Relaxed structures: I-42d CuPN2(100) on P63/m Si3N4(10-10)

2 cells of CuPN2(100) on 3 of Si3N4(10-10), with [001] along [1-210]; the film is strained by −0.9% and −2.2% in the plane and +1.5% along its normal. The learned potential PET-MAD placed the film on the substrate, for up to three pairs of terminations. DFT then relaxed up to 6 Å on each side of the interface, with the rest of the substrate held and the rest of the film rigid, and the same atoms of each slab alone.

The interface (32 Cu, 136 N, 32 P and 54 Si atoms), relaxed in r2SCAN+rVV10:
254
Lattice="0 7.5971 0 -8.7082 0 0 0 0 50.4" pbc="T T F"
N -6.529 3.792 6.626
N -3.626 3.792 6.626
N -0.723 3.792 6.626
N -6.533 6.566 6.744
N -3.63 6.566 6.744
N -0.727 6.566 6.744
Si -7.984 7.366 6.806
Si -5.082 7.366 6.806
Si -2.179 7.366 6.806
N -7.983 1.39 6.928
N -5.08 1.39 6.928
N -2.178 1.39 6.928
Si -6.531 2.332 7.332
Si -3.629 2.332 7.332
Si -0.726 2.332 7.332
Si -6.53 5.009 7.7
Si -3.628 5.009 7.7
Si -0.725 5.009 7.7
N -7.982 5.274 8.655
N -5.079 5.274 8.655
N -2.177 5.274 8.655
N -6.531 2.349 9.089
N -3.628 2.349 9.089
N -0.725 2.349 9.089
Si -7.982 2.409 10.031
Si -5.079 2.409 10.031
Si -2.177 2.409 10.031
Si -7.984 5.399 10.392
Si -5.081 5.399 10.392
Si -2.179 5.399 10.392
N -6.533 6.233 10.834
N -3.63 6.233 10.834
N -0.728 6.233 10.834
N -7.983 1.015 11.05
N -5.08 1.015 11.05
N -2.177 1.015 11.05
N -7.983 3.803 11.056
N -5.08 3.803 11.056
N -2.177 3.803 11.056
Si -6.531 0.215 11.543
Si -3.628 0.215 11.543
Si -0.726 0.215 11.543
Si -7.982 3.583 12.778
Si -5.08 3.583 12.778
Si -2.177 3.583 12.778
N -6.531 0 13.257
N -3.628 0 13.257
N -0.726 0 13.257
N -6.531 2.776 13.278
N -3.628 2.776 13.278
N -0.726 2.776 13.278
N -7.982 5.169 13.479
N -5.08 5.169 13.479
N -2.177 5.169 13.479
Si -6.531 6.005 13.928
Si -3.628 6.005 13.928
Si -0.726 6.005 13.928
Si -6.531 1.377 14.301
Si -3.628 1.377 14.301
Si -0.726 1.377 14.301
N -7.982 1.406 15.249
N -5.08 1.406 15.249
N -2.177 1.406 15.249
N -6.531 6.191 15.651
N -3.628 6.191 15.651
N -0.726 6.191 15.651
Si -7.982 6.22 16.6
Si -5.08 6.22 16.6
Si -2.177 6.22 16.6
Si -7.982 1.592 16.972
Si -5.08 1.592 16.972
Si -2.177 1.592 16.972
N -6.531 2.428 17.422
N -3.628 2.428 17.422
N -0.726 2.428 17.422
N -7.982 0 17.643
N -5.08 0 17.643
N -2.177 0 17.643
N -7.982 4.821 17.623
N -5.08 4.821 17.623
N -2.177 4.821 17.623
Si -6.531 4.014 18.122
Si -3.628 4.014 18.122
Si -0.726 4.014 18.122
Si -7.982 7.382 19.358
Si -5.08 7.382 19.358
Si -2.177 7.382 19.358
N -6.509 3.789 19.831
N -3.64 3.795 19.834
N -0.726 3.798 19.831
N -6.526 6.574 19.857
N -3.628 6.572 19.858
N -0.728 6.577 19.867
N -7.972 1.373 20.056
N -5.058 1.368 20.05
N -2.167 1.369 20.065
Si -6.508 2.196 20.499
Si -3.615 2.209 20.505
Si -0.717 2.212 20.496
Si -6.51 5.166 20.87
Si -3.637 5.17 20.879
Si -0.732 5.17 20.887
N -2.204 5.149 21.82
N -7.959 5.157 21.786
N -5.07 5.201 21.857
N -6.483 2.348 22.222
N -3.582 2.391 22.243
N -0.719 2.4 22.228
Si -7.961 2.418 23.127
Si -2.143 2.271 23.194
Si -5.024 2.411 23.191
Si -2.186 5.34 23.542
Si -7.953 5.406 23.491
Si -5.095 5.432 23.594
N -0.725 6.086 23.821
N -6.537 6.293 23.984
N -4.92 0.942 24.087
N -3.609 6.156 24.108
N -8.001 1.112 24.215
N -2.24 3.679 24.246
N -7.817 3.767 24.217
N -5.252 3.815 24.317
N -2.091 0.981 24.371
Si -3.547 0.15 24.838
Si -6.453 0.684 24.852
Si -0.556 0.978 25.402
P -6.608 3.533 25.364
Cu -0.862 6.011 25.606
P -2.314 3.229 25.822
Cu -6.877 6.432 25.887
N -6.258 2.079 25.989
N -1.049 2.38 26.362
N -8.282 0.101 26.625
N -3.646 0.283 26.604
N -7.172 4.459 26.596
Cu -4.269 2.403 26.685
N -3.065 4.222 26.823
N -5.423 6.059 27.195
N -1.193 5.927 27.374
Cu -2.243 1.347 27.81
Cu -6.567 1.489 27.816
Cu -8.628 3.112 27.791
P -4.336 7.041 27.827
P -2.325 5.031 28.045
P -6.475 5.1 27.951
P -0.084 6.927 27.977
N -7.623 6.034 28.713
N -3.364 6.062 28.755
N -5.12 0.428 28.928
N -0.797 0.351 29.044
N -5.825 4.073 29.013
N -1.508 4.085 29.088
N -7.676 2.238 29.392
N -3.278 2.197 29.402
P -4.388 1.276 30.134
Cu -6.502 6.973 30.143
P -0.046 1.268 30.174
P -2.24 3.147 30.191
P -6.567 3.192 30.156
Cu -4.449 5.082 30.167
Cu -0.059 5.08 30.161
Cu -2.219 6.95 30.195
N -5.491 2.213 30.91
N -1.124 2.217 30.947
N -8.014 0.321 31.29
N -3.66 0.321 31.29
N -7.334 4.118 31.291
N -2.98 4.118 31.291
N -5.497 6.019 31.671
N -1.143 6.019 31.671
Cu -6.582 1.3 32.42
Cu -2.227 1.3 32.42
Cu -4.407 3.14 32.421
Cu -0.053 3.14 32.421
P -6.586 5.056 32.42
P -2.232 5.056 32.42
P -4.408 6.983 32.419
P -0.054 6.983 32.419
N -7.676 6.018 33.167
N -3.322 6.018 33.167
N -5.157 0.32 33.549
N -0.803 0.32 33.549
N -5.837 4.12 33.548
N -1.483 4.12 33.548
N -7.674 2.22 33.929
N -3.32 2.22 33.929
P -4.409 1.258 34.678
P -0.055 1.258 34.678
P -6.585 3.185 34.677
P -2.231 3.185 34.677
Cu -4.404 5.098 34.678
Cu -0.05 5.098 34.678
Cu -6.584 6.938 34.679
Cu -2.23 6.938 34.679
N -5.499 2.22 35.425
N -1.145 2.22 35.425
N -8.014 0.321 35.806
N -3.66 0.321 35.806
N -7.334 4.118 35.807
N -2.98 4.118 35.807
N -5.497 6.019 36.187
N -1.143 6.019 36.187
Cu -6.582 1.3 36.937
Cu -2.227 1.3 36.937
Cu -4.407 3.14 36.937
Cu -0.053 3.14 36.937
P -6.586 5.056 36.936
P -2.232 5.056 36.936
P -4.408 6.983 36.935
P -0.054 6.983 36.935
N -7.676 6.018 37.684
N -3.322 6.018 37.684
N -5.157 0.32 38.065
N -0.803 0.32 38.065
N -5.837 4.12 38.064
N -1.483 4.12 38.064
N -7.673 2.207 38.407
N -3.318 2.207 38.407
P -4.404 1.254 39.216
P -0.05 1.254 39.216
P -6.603 3.175 39.203
P -2.249 3.175 39.203
Cu -4.406 5.062 39.219
Cu -0.052 5.062 39.219
Cu -6.633 7.012 39.204
Cu -2.279 7.012 39.204
N -5.511 2.21 39.906
N -1.156 2.21 39.906
N -8.036 0.343 40.338
N -3.682 0.343 40.338
N -7.33 4.122 40.277
N -2.976 4.122 40.277
N -5.531 6.068 40.573
N -1.177 6.068 40.573
P -6.553 5.072 41.415
P -2.199 5.072 41.415
P -4.443 6.968 41.435
P -0.089 6.968 41.435
Cu -4.998 2.76 41.658
Cu -0.644 2.76 41.658
N -7.712 5.977 42.144
N -3.358 5.977 42.144
N -5.187 0.167 42.64
N -0.833 0.167 42.64
N -5.894 4.234 42.613
N -1.54 4.234 42.613
Cu -6.694 1.307 42.795
Cu -2.34 1.307 42.795
Cu -8.174 4.316 43.091
Cu -3.82 4.316 43.091
N -8.187 2.39 43.221
N -3.833 2.39 43.221
P -4.433 1.031 43.886
P -0.079 1.031 43.886

The strained slab of I-42d CuPN2(100) alone (32 Cu, 64 N and 32 P atoms), relaxed in r2SCAN+rVV10:
128
Lattice="0 7.5971 0 -8.7082 0 0 0 0 32" pbc="T T F"
P -6.712 3.222 6.734
N -6.232 1.742 7.18
Cu -4.449 1.306 7.328
P -2.83 2.754 7.384
N -1.422 1.969 7.512
Cu -6.353 7.419 7.499
Cu -1.424 7.581 7.598
Cu -0.031 3.089 7.962
N -8.141 0.063 8.124
N -7.173 4.104 8.08
N -2.97 4.154 8.097
N -3.37 0.021 8.175
N -5.442 5.977 8.535
N -1.071 5.859 8.587
Cu -7.025 1.584 8.997
Cu -2.219 1.356 9.337
P -6.458 4.934 9.274
P -2.188 4.9 9.28
P -8.661 6.765 9.347
P -4.252 6.836 9.27
N -7.579 5.825 10.135
N -3.268 5.816 10.13
N -5.019 0.202 10.397
N -5.745 3.963 10.389
N -1.408 3.954 10.386
N -0.726 0.169 10.466
N -7.573 2.067 10.791
N -3.225 2.096 10.823
P -8.665 1.129 11.542
P -4.312 1.128 11.518
P -6.479 3.045 11.506
P -2.132 3.045 11.524
Cu -8.7 4.9 11.528
Cu -4.357 4.919 11.53
Cu -6.435 6.834 11.488
Cu -2.146 6.773 11.523
N -5.397 2.088 12.307
N -1.034 2.097 12.317
N -7.912 0.179 12.671
N -3.558 0.179 12.671
N -7.232 3.976 12.672
N -2.878 3.976 12.672
N -5.395 5.877 13.052
N -1.041 5.877 13.052
Cu -6.48 1.157 13.801
Cu -2.126 1.157 13.801
Cu -8.659 2.998 13.802
Cu -4.305 2.998 13.802
P -6.484 4.914 13.801
P -2.13 4.914 13.801
P -8.66 6.841 13.8
P -4.306 6.841 13.8
N -7.574 5.876 14.548
N -3.22 5.876 14.548
N -5.056 0.178 14.93
N -0.701 0.178 14.93
N -5.735 3.978 14.929
N -1.381 3.978 14.929
N -7.572 2.078 15.31
N -3.218 2.078 15.31
P -8.661 1.116 16.059
P -4.307 1.116 16.059
P -6.483 3.043 16.058
P -2.129 3.043 16.058
Cu -8.657 4.956 16.059
Cu -4.303 4.956 16.059
Cu -6.482 6.796 16.06
Cu -2.128 6.796 16.06
N -5.397 2.078 16.806
N -1.043 2.078 16.806
N -7.912 0.179 17.187
N -3.558 0.179 17.187
N -7.232 3.976 17.188
N -2.878 3.976 17.188
N -5.395 5.877 17.568
N -1.041 5.877 17.568
Cu -6.48 1.157 18.317
Cu -2.126 1.157 18.317
Cu -8.659 2.998 18.318
Cu -4.305 2.998 18.318
P -6.484 4.914 18.317
P -2.13 4.914 18.317
P -8.66 6.841 18.316
P -4.306 6.841 18.316
N -7.574 5.876 19.064
N -3.22 5.876 19.064
N -5.056 0.178 19.446
N -0.701 0.178 19.446
N -5.735 3.978 19.445
N -1.381 3.978 19.445
N -7.571 2.065 19.788
N -3.217 2.065 19.788
P -8.656 1.112 20.597
P -4.302 1.112 20.597
P -6.501 3.033 20.584
P -2.147 3.033 20.584
Cu -8.658 4.92 20.6
Cu -4.304 4.92 20.6
Cu -6.531 6.87 20.585
Cu -2.177 6.87 20.585
N -5.409 2.068 21.287
N -1.055 2.068 21.287
N -7.934 0.201 21.719
N -3.58 0.201 21.719
N -7.228 3.98 21.658
N -2.874 3.98 21.658
N -5.429 5.926 21.954
N -1.075 5.926 21.954
P -6.451 4.93 22.796
P -2.097 4.93 22.796
P -8.695 6.826 22.816
P -4.341 6.826 22.816
Cu -4.896 2.618 23.039
Cu -0.542 2.618 23.039
N -7.611 5.835 23.525
N -3.256 5.835 23.525
N -5.085 0.025 24.021
N -0.731 0.025 24.021
N -5.793 4.092 23.994
N -1.438 4.092 23.994
Cu -6.592 1.165 24.176
Cu -2.238 1.165 24.176
Cu -8.072 4.174 24.472
Cu -3.718 4.174 24.472
N -8.085 2.248 24.602
N -3.731 2.248 24.602
P -8.685 0.889 25.266
P -4.331 0.889 25.266
